Relaxed structures from a DFT study of the reaction IrF* → Ir* + F* on Ir(211) precovered with 7.3 CO per nm²

They can include metastable forms and reference structures, such as a clean host or a free molecule. Learned potentials proposed many of the starting structures, and made any amorphous part.

A slab (C8Ir72O8), relaxed in rev-vdW-DF2 with the first 36 atoms held:
88
Lattice="10.5678 0 0 -2.1136 10.3543 0 0 0 25" pbc="T T F"
Ir 9.511 0.863 6
Ir 7.397 2.589 6
Ir 5.284 4.314 6
Ir 3.17 6.04 6
Ir 1.057 7.766 6
Ir -1.057 9.492 6
Ir 3.523 0 6.788
Ir 1.409 1.726 6.788
Ir -0.705 3.451 6.788
Ir 7.75 5.177 6.788
Ir 5.636 6.903 6.788
Ir 3.523 8.629 6.788
Ir 5.988 0.863 7.575
Ir 3.875 2.589 7.575
Ir 1.761 4.314 7.575
Ir -0.352 6.04 7.575
Ir 8.102 7.766 7.575
Ir 5.988 9.492 7.575
Ir 0 0 8.363
Ir 8.454 1.726 8.363
Ir 6.341 3.451 8.363
Ir 4.227 5.177 8.363
Ir 2.114 6.903 8.363
Ir 0 8.629 8.363
Ir 2.466 0.863 9.151
Ir 0.352 2.589 9.151
Ir 8.806 4.314 9.151
Ir 6.693 6.04 9.151
Ir 4.579 7.766 9.151
Ir 2.466 9.492 9.151
Ir 7.045 0 9.938
Ir 4.932 1.726 9.938
Ir 2.818 3.451 9.938
Ir 0.705 5.177 9.938
Ir -1.409 6.903 9.938
Ir 7.045 8.629 9.938
Ir 9.515 0.859 10.705
Ir 7.388 2.574 10.701
Ir 5.271 4.303 10.71
Ir 3.162 6.026 10.714
Ir 1.04 7.745 10.714
Ir -1.071 9.478 10.72
Ir 1.398 1.713 11.519
Ir 9.861 3.433 11.483
Ir 7.747 5.17 11.466
Ir 5.612 6.899 11.488
Ir 3.514 8.608 11.479
Ir 1.395 10.348 11.477
Ir 5.994 0.871 12.257
Ir 3.867 2.579 12.309
Ir 1.762 4.298 12.307
Ir -0.341 6.047 12.306
Ir 8.09 7.776 12.304
Ir 5.989 9.494 12.256
Ir 8.435 1.734 13.087
Ir 6.349 3.466 13.108
Ir 4.235 5.161 13.084
Ir 2.107 6.909 13.074
Ir 0.019 8.62 13.085
Ir 8.442 10.344 13.059
Ir 8.77 4.308 13.766
Ir 6.684 6.004 13.769
Ir 2.475 9.476 13.763
Ir 2.451 0.796 13.983
Ir 0.287 2.555 13.98
Ir 4.53 7.705 13.996
Ir 4.892 10.314 14.494
Ir 4.98 1.712 14.587
Ir 2.841 3.47 14.604
Ir 0.71 5.205 14.593
Ir 9.097 6.852 14.601
Ir 7.031 8.65 14.593
C 2.184 0.212 15.721
C -0.199 2.257 15.744
C 4.186 7.248 15.754
C 5.646 1.68 16.333
C 3.203 3.554 16.431
C 0.926 5.5 16.423
C 6.899 9.218 16.365
C 8.891 6.917 16.454
O 10.078 2.095 16.849
O -0.09 10.21 16.807
O 3.982 6.962 16.853
O 6.046 1.729 17.419
O 1.079 5.717 17.547
O 6.862 9.558 17.471
O 3.429 3.642 17.561
O 8.764 6.934 17.602
